Relaxed surfaces of ThAl2Fe3 (P6/mmm)

Miller indices refer to the conventional cell with roughly a = 5.3 Å, c = 4.0 Å. A slab's termination, or an adsorbate's site, needn't be the most stable one. Unless it was free, the lattice is the bulk crystal's, which may come from another functional.

A (10-10) slab (12 Al, 18 Fe and 6 Th atoms), relaxed in r2SCAN with the first 12 atoms held:
36
Lattice="5.2776 0 0 0 8.171 0 0 0 27.8081" pbc="T T F"
Al 2.639 0 12.381
Al 2.639 4.085 12.381
Fe 1.319 2.043 13.142
Fe 3.958 2.043 13.142
Fe 1.319 6.128 13.142
Fe 3.958 6.128 13.142
Al 0 0 13.904
Al 0 4.085 13.904
Th 2.639 0 15.428
Fe 0 2.043 15.428
Th 2.639 4.085 15.428
Fe 0 6.128 15.428
Al 0 0 7.859
Al 0 4.085 7.859
Fe 1.229 2.043 8.795
Fe 4.049 2.043 8.795
Fe 1.229 6.128 8.795
Fe 4.049 6.128 8.795
Al 2.639 0 9.019
Al 2.639 4.085 9.019
Th 0 0 10.834
Fe 2.639 2.043 10.836
Th 0 4.085 10.834
Fe 2.639 6.128 10.836
Al 0 0 16.978
Al 0 4.085 16.978
Fe 1.267 2.043 17.807
Fe 4.011 2.043 17.807
Fe 1.267 6.128 17.807
Fe 4.011 6.128 17.807
Al 2.639 0 18.451
Al 2.639 4.085 18.451
Fe 2.639 2.043 19.846
Fe 2.639 6.128 19.846
Th 0 0 20.022
Th 0 4.085 20.022

A (10-10) slab (12 Al, 18 Fe and 6 Th atoms), relaxed in r2SCAN:
36
Lattice="5.2776 0 0 0 8.171 0 0 0 29.3316" pbc="T T F"
Th 0 6.015 7.977
Fe 2.639 6.013 8.016
Al 2.639 3.907 9.21
Al 2.639 8.12 9.21
Fe 1.414 1.928 10.297
Fe 3.863 1.928 10.297
Fe 1.421 6.013 10.322
Fe 3.857 6.013 10.322
Al 0 3.968 10.632
Al 0 8.058 10.633
Th 2.639 3.964 12.33
Th 2.639 8.063 12.33
Fe 0 1.928 12.378
Fe 0 6.014 12.395
Al 0 3.972 13.93
Al 0 8.056 13.93
Fe 1.314 1.929 14.661
Fe 3.964 1.929 14.661
Fe 1.325 6.014 14.672
Fe 3.953 6.014 14.672
Al 2.639 3.971 15.402
Al 2.639 8.058 15.402
Fe 2.639 1.929 16.937
Th 0 3.978 17.001
Fe 2.639 6.014 16.954
Th 0 8.05 17.001
Al 2.639 3.974 18.699
Al 2.639 8.055 18.699
Fe 1.218 1.929 19.009
Fe 4.06 1.929 19.009
Fe 1.225 6.015 19.034
Fe 4.053 6.015 19.034
Al 0 4.036 20.122
Al 0 7.993 20.121
Fe 0 1.929 21.315
Th 2.639 1.927 21.354

A (11-21) slab (20 Al, 30 Fe and 10 Th atoms, net moment 0.4 μB), relaxed in r2SCAN:
60
Lattice="9.141 0 0 0 9.7272 0 0 0 26.7032" pbc="T T F"
Fe 0 2.873 8.13
Al 1.544 4.804 8.808
Al 7.597 4.804 8.808
Al 3.141 9.561 8.822
Al 6.001 9.561 8.822
Th 0 0.059 8.909
Fe 2.179 2.25 9.01
Fe 6.962 2.25 9.01
Th 4.571 5.934 9.108
Fe 2.129 7.236 9.079
Fe 7.012 7.236 9.079
Fe 4.571 1.589 10.008
Fe 0 6.499 10.08
Al 3.172 3.515 10.925
Al 5.969 3.515 10.925
Fe 2.29 1.016 11.136
Fe 6.851 1.016 11.136
Th 0 3.434 11.124
Fe 2.268 5.859 11.139
Fe 6.873 5.859 11.139
Al 1.515 8.322 11.163
Al 7.626 8.322 11.163
Th 4.571 8.62 11.404
Fe 0 0.279 12.248
Fe 4.571 5.191 12.198
Th 4.571 2.103 13.339
Fe 2.306 4.415 13.285
Fe 6.835 4.415 13.285
Th 0 6.847 13.327
Al 1.505 1.988 13.361
Al 7.636 1.988 13.361
Al 3.049 6.854 13.359
Al 6.092 6.854 13.359
Fe 2.282 9.302 13.402
Fe 6.859 9.302 13.402
Fe 0 3.694 14.439
Fe 4.571 8.536 14.519
Th 4.571 5.29 15.496
Al 1.487 5.391 15.514
Al 7.655 5.391 15.514
Th 0 0.503 15.574
Al 3.141 0.545 15.638
Al 6 0.545 15.638
Fe 2.298 2.996 15.563
Fe 6.843 2.996 15.563
Fe 2.299 7.852 15.585
Fe 6.842 7.852 15.585
Fe 0 7.183 16.629
Fe 4.571 2.375 16.678
Fe 2.174 6.444 17.605
Fe 6.967 6.444 17.605
Fe 2.198 1.657 17.663
Fe 6.943 1.657 17.663
Th 4.571 8.352 17.655
Th 0 3.857 17.759
Al 3.13 4.051 17.927
Al 6.012 4.051 17.927
Al 1.475 8.852 17.93
Al 7.666 8.852 17.93
Fe 0 1.117 18.565

A (11-20) slab (16 Al, 24 Fe and 8 Th atoms), relaxed in r2SCAN with the first 24 atoms held:
48
Lattice="8.171 0 0 0 9.141 0 0 0 24.8558" pbc="T T F"
Fe 2.043 0 10.449
Fe 6.128 0 10.449
Al 0 1.524 10.449
Al 4.085 1.524 10.449
Th 0 4.571 10.449
Th 4.085 4.571 10.449
Al 0 7.618 10.449
Al 4.085 7.618 10.449
Fe 2.043 2.285 11.768
Fe 6.128 2.285 11.768
Fe 2.043 6.856 11.768
Fe 6.128 6.856 11.768
Th 0 0 13.088
Th 4.085 0 13.088
Al 0 3.047 13.088
Al 4.085 3.047 13.088
Fe 2.043 4.571 13.088
Fe 6.128 4.571 13.088
Al 0 6.094 13.088
Al 4.085 6.094 13.088
Fe 2.043 2.285 14.407
Fe 6.128 2.285 14.407
Fe 2.043 6.856 14.407
Fe 6.128 6.856 14.407
Al 0 2.865 7.921
Al 4.086 2.865 7.921
Al 0 6.276 7.921
Al 4.086 6.276 7.921
Th 2.043 0 7.996
Th 6.128 0 7.996
Fe 2.043 4.571 8.069
Fe 6.128 4.571 8.069
Fe 2.043 2.492 9.297
Fe 6.128 2.492 9.297
Fe 2.043 6.649 9.297
Fe 6.128 6.649 9.297
Fe 2.043 0 15.573
Fe 6.128 0 15.573
Al 0 1.414 15.821
Al 4.086 1.414 15.821
Th 4.088 4.571 15.791
Th 8.168 4.571 15.791
Al 0 7.727 15.821
Al 4.086 7.727 15.821
Fe 2.043 2.321 16.775
Fe 6.128 2.32 16.774
Fe 2.043 6.821 16.775
Fe 6.128 6.821 16.774

A (10-12) slab (24 Al, 36 Fe and 12 Th atoms), relaxed in r2SCAN:
72
Lattice="5.2776 0 0 0 20.025 0 0 0 26.8097" pbc="T T F"
Fe 1.248 4.067 7.979
Fe 4.029 4.067 7.979
Al 0 1.794 8.152
Al 0 11.518 8.19
Fe 2.639 12.054 8.706
Fe 2.639 2.287 8.814
Th 2.639 7.885 8.942
Th 2.639 18.034 8.991
Al 0 6.048 9.209
Al 0 16.213 9.291
Al 2.639 14.782 9.716
Fe 1.323 0.369 9.813
Fe 3.955 0.369 9.813
Fe 1.361 10.294 9.779
Fe 3.917 10.294 9.779
Al 2.639 4.783 9.903
Fe 0 8.279 10.539
Fe 0 18.375 10.589
Th 0 13.459 10.752
Th 0 3.433 10.868
Al 2.639 11.94 11.214
Al 2.639 1.923 11.292
Fe 1.333 6.277 11.473
Fe 3.945 6.277 11.473
Fe 1.358 16.291 11.459
Fe 3.92 16.291 11.459
Al 0 10.529 11.84
Al 0 0.529 11.929
Fe 2.639 4.185 12.441
Fe 2.639 14.215 12.355
Th 2.639 9.166 12.484
Th 2.639 19.196 12.556
Al 0 7.769 13.079
Al 0 17.779 13.078
Fe 1.308 12.1 13.339
Fe 3.97 12.1 13.339
Fe 1.331 2.053 13.444
Fe 3.946 2.053 13.444
Al 2.639 6.384 13.705
Al 2.639 16.4 13.706
Th 0 14.982 14.228
Th 0 4.988 14.3
Fe 0 9.969 14.343
Fe 0 19.963 14.429
Al 2.639 3.625 14.944
Al 2.639 13.625 14.855
Fe 1.306 7.876 15.311
Fe 3.972 7.876 15.311
Fe 1.281 17.888 15.325
Fe 3.996 17.888 15.325
Al 0 12.23 15.491
Al 0 2.213 15.569
Th 2.639 10.72 15.916
Th 2.639 0.695 16.032
Fe 2.639 5.874 16.245
Fe 2.639 15.803 16.195
Al 0 9.37 16.881
Fe 1.278 3.859 17.005
Fe 3.999 3.859 17.005
Fe 1.316 13.785 16.971
Fe 3.962 13.785 16.971
Al 0 19.396 17.069
Al 2.639 17.966 17.493
Al 2.639 8.106 17.575
Th 0 6.267 17.843
Th 0 16.144 17.793
Fe 0 11.866 17.969
Fe 0 2.097 18.076
Al 2.639 2.635 18.594
Al 2.639 12.36 18.632
Fe 1.391 10.086 18.805
Fe 3.887 10.086 18.805

A (20-21) slab (24 Al, 36 Fe and 12 Th atoms), relaxed in r2SCAN:
72
Lattice="9.7272 0 0 -2.8634 10.1594 0 0 0 27.5867" pbc="T T F"
Th 0.768 0.215 8.176
Al 3.289 3.595 8.399
Al 1.867 8.832 8.37
Fe 6.467 0.448 8.961
Al 8.229 2.364 9
Fe 0.957 2.833 8.989
Fe 5.695 2.966 8.961
Fe 4.919 5.505 8.959
Al 6.81 7.361 8.982
Fe 4.265 8.06 8.956
Fe -0.553 8.254 8.973
Th 1.996 6.064 9.677
Th 3.741 1.046 10
Al 7.01 4.72 10.173
Al 5.472 9.765 10.386
Fe -0.418 3.954 10.811
Fe 4.456 4.016 10.833
Fe -1.166 6.573 10.805
Fe 3.007 9.049 10.825
Fe -1.884 9.052 10.844
Fe 0.266 1.457 10.854
Al 2.029 3.332 11.151
Al 0.585 8.379 11.166
Th 5.459 6.976 11.73
Th 6.955 2.005 11.796
Al 0.607 5.66 12.401
Al 2.001 0.559 12.471
Fe 7.869 4.966 12.749
Fe 3.698 2.43 12.847
Fe 3.003 4.96 12.804
Fe 2.291 7.496 12.798
Fe 1.561 10.022 12.844
Fe 6.423 10.032 12.795
Al 3.989 9.345 13.135
Al 5.408 4.269 13.182
Th 0.587 2.927 13.797
Th -0.885 7.956 13.788
Al 4.022 6.614 14.403
Al 5.44 1.538 14.45
Fe 7.869 0.862 14.741
Fe 5.731 8.453 14.738
Fe 3.006 0.851 14.79
Fe 7.139 3.387 14.787
Fe 1.561 5.917 14.836
Fe 6.426 5.923 14.781
Al 0.565 0.166 15.114
Al -0.905 5.223 15.184
Th 2.473 8.879 15.789
Th 3.971 3.907 15.855
Al 8.844 2.504 16.419
Al 7.401 7.551 16.434
Fe 1.586 1.831 16.741
Fe -0.564 9.427 16.731
Fe 6.422 1.834 16.76
Fe 0.868 4.31 16.78
Fe 0.12 6.93 16.774
Fe 4.973 6.867 16.752
Al 3.957 1.119 17.2
Al 2.419 6.163 17.413
Th 5.687 9.837 17.584
Th 7.434 4.82 17.908
Fe 5.826 0.277 18.625
Fe 0.255 2.631 18.612
Fe 5.165 2.824 18.629
Al 2.62 3.522 18.603
Fe 4.51 5.379 18.627
Fe 3.735 7.918 18.624
Fe -1.254 8.05 18.596
Al 1.201 8.52 18.585
Al 7.563 2.051 19.215
Al 6.14 7.289 19.187
Th 1.795 0.508 19.409

A (10-11) slab (16 Al, 24 Fe and 8 Th atoms), relaxed in r2SCAN:
48
Lattice="5.2776 0 0 0 12.2607 0 0 0 27.8039" pbc="T T F"
Al 0 3.056 7.656
Fe 2.639 3.712 7.992
Al 2.639 6.392 8.187
Fe 1.346 8.288 9.387
Fe 3.932 8.288 9.387
Th 2.639 12.086 9.376
Fe 1.361 2.313 9.528
Fe 3.916 2.313 9.528
Th 0 5.626 9.485
Al 0 10.418 10.184
Al 2.639 4.317 10.413
Fe 0 0.656 10.852
Fe 2.639 6.798 10.876
Al 2.639 9.422 11.203
Al 0 3.174 11.418
Th 0 8.227 12.343
Fe 1.328 11.266 12.292
Fe 3.949 11.266 12.292
Fe 1.316 5.079 12.425
Fe 3.961 5.079 12.425
Th 2.639 2.112 12.507
Al 0 0.902 13.405
Al 2.639 6.993 13.403
Fe 2.639 9.526 13.814
Fe 0 3.388 13.983
Al 0 5.921 14.394
Al 2.639 12.012 14.392
Th 0 10.802 15.289
Fe 1.323 7.835 15.373
Fe 3.955 7.835 15.373
Fe 1.311 1.648 15.504
Fe 3.967 1.648 15.504
Th 2.639 4.687 15.454
Al 2.639 9.74 16.379
Al 0 3.492 16.594
Fe 0 6.116 16.921
Fe 2.639 12.259 16.945
Al 0 8.597 17.383
Al 2.639 2.495 17.613
Th 2.639 7.289 18.312
Fe 1.277 10.602 18.268
Fe 4.001 10.602 18.268
Th 0 0.828 18.422
Fe 1.293 4.625 18.411
Fe 3.985 4.625 18.411
Al 0 6.522 19.61
Fe 0 9.202 19.804
Al 2.639 9.861 20.139

A (21-30) slab (24 Al, 36 Fe and 12 Th atoms), relaxed in r2SCAN with the first 28 atoms held:
72
Lattice="8.171 0 0 0 13.9632 0 0 0 25.985" pbc="T T F"
Th 0 4.987 11.265
Th 4.085 4.987 11.265
Fe 2.043 11.968 11.265
Fe 6.128 11.968 11.265
Al 0 1.995 11.841
Al 4.085 1.995 11.841
Fe 2.043 0.499 12.129
Fe 6.128 0.499 12.129
Fe 2.043 7.48 12.129
Fe 6.128 7.48 12.129
Al 0 12.966 12.417
Al 4.085 12.966 12.417
Fe 2.043 2.992 12.992
Fe 6.128 2.992 12.992
Th 0 9.974 12.992
Th 4.085 9.974 12.992
Al 0 6.982 13.568
Al 4.085 6.982 13.568
Fe 2.043 5.486 13.856
Fe 6.128 5.486 13.856
Fe 2.043 12.467 13.856
Fe 6.128 12.467 13.856
Al 0 3.989 14.144
Al 4.085 3.989 14.144
Th 0 0.997 14.72
Th 4.085 0.997 14.72
Fe 2.043 7.979 14.72
Fe 6.128 7.979 14.72
Fe 6.128 2.066 8.097
Th 2.043 9.036 8.198
Al 0.022 6.115 8.455
Al 4.064 6.116 8.455
Al 0.078 3.062 8.887
Al 4.007 3.062 8.887
Fe 6.128 4.55 8.878
Fe 6.128 11.488 8.931
Fe 2.043 11.709 8.863
Fe 2.043 4.608 9.051
Th 4.146 13.914 9.509
Th 8.11 13.914 9.508
Fe 6.128 6.922 9.633
Fe 2.043 6.882 9.679
Al 0.04 10.84 10.038
Al 4.046 10.84 10.038
Fe 2.043 2.545 10.432
Fe 6.128 2.512 10.431
Al 0.004 8.05 10.533
Al 4.082 8.05 10.534
Fe 6.128 9.501 10.484
Fe 2.043 9.497 10.7
Fe 6.128 10.451 15.284
Fe 2.043 10.446 15.501
Al 4.089 11.898 15.451
Al 8.167 11.898 15.451
Fe 6.128 3.44 15.553
Fe 2.043 3.472 15.554
Al 4.125 9.108 15.947
Al 8.131 9.108 15.947
Fe 6.128 13.064 16.307
Fe 2.043 13.026 16.351
Th 0.061 6.034 16.477
Th 4.025 6.034 16.476
Fe 6.128 1.376 16.933
Fe 2.043 1.434 17.107
Al 4.164 2.922 17.098
Al 8.093 2.922 17.098
Fe 6.128 8.238 17.121
Fe 2.043 8.459 17.054
Al 4.107 13.831 17.53
Al 8.15 13.832 17.53
Th 6.128 10.913 17.787
Fe 2.043 3.918 17.888

A (30-31) slab (32 Al, 48 Fe and 16 Th atoms), relaxed in r2SCAN:
96
Lattice="5.2776 0 0 0 26.1619 0 0 0 27.0399" pbc="T T F"
Fe 2.639 5.763 8.101
Al 2.639 3.276 8.44
Al 2.639 11.818 8.421
Al 0 16.221 8.52
Al 0 24.92 8.459
Fe 1.313 1.019 8.672
Fe 3.965 1.019 8.672
Th 0 7.92 8.698
Fe 1.294 13.962 8.718
Fe 3.984 13.962 8.718
Th 2.639 21.767 8.743
Fe 0 22.562 9.331
Fe 2.639 9.529 9.459
Al 0 2.899 9.708
Al 2.639 15.868 9.676
Al 0 20.133 9.744
Fe 1.32 5.001 9.986
Fe 3.958 5.001 9.986
Th 0 11.535 9.981
Fe 1.236 17.91 10.023
Fe 4.042 17.91 10.023
Al 2.639 7.156 10.078
Th 2.639 25.028 10.059
Fe 0 0.389 10.671
Fe 2.639 13.375 10.709
Al 2.639 19.693 11.119
Th 0 15.279 11.349
Al 0 24.056 11.33
Th 2.639 2.414 11.372
Al 0 6.619 11.431
Fe 1.297 8.796 11.442
Fe 3.981 8.796 11.442
Fe 1.294 21.839 11.372
Fe 3.984 21.839 11.372
Al 2.639 10.954 11.494
Fe 2.639 17.196 12.018
Fe 0 4.145 12.114
Th 0 19.163 12.681
Al 2.639 23.516 12.723
Al 0 1.691 12.843
Al 2.639 14.757 12.825
Fe 1.303 25.677 12.82
Fe 3.975 25.677 12.82
Th 2.639 6.109 12.896
Al 0 10.437 12.868
Fe 1.317 12.593 12.866
Fe 3.96 12.593 12.866
Fe 2.639 21.038 13.421
Fe 0 7.984 13.618
Th 0 22.912 14.14
Al 2.639 1.169 14.19
Fe 1.336 3.344 14.213
Fe 3.941 3.344 14.213
Al 0 14.265 14.219
Fe 1.322 16.428 14.178
Fe 3.956 16.428 14.178
Al 2.639 18.585 14.173
Al 0 5.506 14.312
Th 2.639 9.859 14.359
Fe 2.639 24.877 14.92
Fe 0 11.826 15.025
Al 0 18.068 15.548
Fe 1.342 20.226 15.599
Fe 3.935 20.226 15.599
Al 2.639 22.403 15.606
Th 0 0.445 15.661
Al 2.639 4.965 15.705
Fe 1.345 7.181 15.666
Fe 3.932 7.181 15.666
Th 2.639 13.743 15.694
Al 0 9.328 15.921
Fe 0 15.647 16.335
Fe 2.639 2.47 16.362
Th 0 3.992 16.975
Fe 1.403 11.112 17.019
Fe 3.875 11.112 17.019
Al 0 21.866 16.959
Th 2.639 17.487 17.061
Fe 1.319 24.02 17.05
Fe 3.959 24.02 17.05
Al 2.639 8.888 17.295
Al 2.639 26.122 17.326
Al 0 13.154 17.367
Fe 0 19.494 17.581
Fe 2.639 6.458 17.704
Th 0 7.251 18.295
Fe 1.345 15.06 18.327
Fe 3.933 15.06 18.327
Th 2.639 21.104 18.34
Fe 1.326 1.84 18.36
Fe 3.952 1.84 18.36
Al 2.639 12.8 18.523
Al 2.639 4.1 18.574
Al 0 17.206 18.621
Al 0 25.747 18.594
Fe 0 23.26 18.936
